Relaxed structures: Pnma Sn2S3(001) on P42/mnm SnO2(110)

2 cells of Sn2S3(001) on 3 of SnO2(110), with [010] along [1-11]; the film is strained by +0.6% and −4.5% in the plane and +2.5% along its normal. The learned potential PET-MAD placed the film on the substrate, for up to three pairs of terminations. DFT then relaxed up to 6 Å on each side of the interface, with the rest of the substrate held and the rest of the film rigid, and the same atoms of each slab alone.

The strained slab of Pnma Sn2S3(001) alone (48 S and 32 Sn atoms), relaxed in r2SCAN+rVV10:
80
Lattice="3.2048 6.7203 0 -6.4097 6.7203 0 0 0 40.96" pbc="T T F"
S -4.956 9.427 6.534
S -3.353 12.787 6.534
Sn -4.231 7.017 7.254
Sn -2.628 10.377 7.254
S -1.931 2.165 8.079
S -0.329 5.525 8.079
Sn 0.369 3.171 8.758
Sn 1.971 6.532 8.758
S -5.381 7.573 9.556
S -3.779 10.934 9.556
S -3.594 4.884 9.658
S -1.992 8.244 9.659
Sn -1.343 5.925 10.419
Sn 0.26 9.285 10.419
S -0.636 3.577 11.128
S 0.966 6.937 11.128
Sn -4.743 5.407 12.055
Sn -3.141 8.767 12.055
S -2.362 6.367 12.687
S -0.76 9.727 12.687
S 0.034 1.327 13.82
S 1.636 4.688 13.82
Sn -0.746 3.725 14.456
Sn 0.856 7.086 14.456
S -4.662 5.29 15.329
S -3.06 8.65 15.329
Sn -5.363 7.614 16.082
Sn -3.761 10.975 16.082
S 0.426 3.198 16.875
S -1.337 5.915 16.859
S 2.028 6.558 16.875
S 0.265 9.276 16.859
Sn -3.567 4.86 17.644
Sn -1.965 8.22 17.644
S -4.264 7.182 18.398
S -2.662 10.542 18.398
Sn -1.773 2.03 19.279
Sn -0.17 5.39 19.279
S -2.55 4.434 19.907
S -0.948 7.794 19.907
S -4.943 9.467 21.04
S -3.34 12.827 21.04
Sn -4.171 7.067 21.678
Sn -2.569 10.427 21.678
S -1.846 2.141 22.566
S -0.243 5.501 22.566
Sn 0.459 3.176 23.309
Sn 2.062 6.536 23.309
S -3.58 4.889 24.086
S -5.328 7.59 24.103
S -1.978 8.249 24.086
S -3.726 10.95 24.103
Sn -1.354 5.943 24.874
Sn 0.248 9.303 24.874
S -0.649 3.616 25.614
S 0.953 6.976 25.614
Sn -4.743 5.407 26.509
Sn -3.141 8.767 26.509
S -2.362 6.367 27.141
S -0.76 9.727 27.141
S 0.034 1.327 28.275
S 1.636 4.688 28.275
Sn -0.746 3.725 28.91
Sn 0.856 7.086 28.91
S -4.638 5.257 29.82
S -3.036 8.617 29.82
Sn -5.343 7.597 30.536
Sn -3.74 10.957 30.536
S 0.415 3.191 31.284
S 2.018 6.551 31.284
S -1.371 5.898 31.4
S 0.231 9.258 31.4
Sn -3.641 4.856 32.19
Sn -2.039 8.216 32.19
S -4.341 7.202 32.875
S -2.739 10.562 32.875
Sn -1.819 1.98 33.697
Sn -0.217 5.34 33.697
S -2.551 4.39 34.411
S -0.949 7.75 34.411
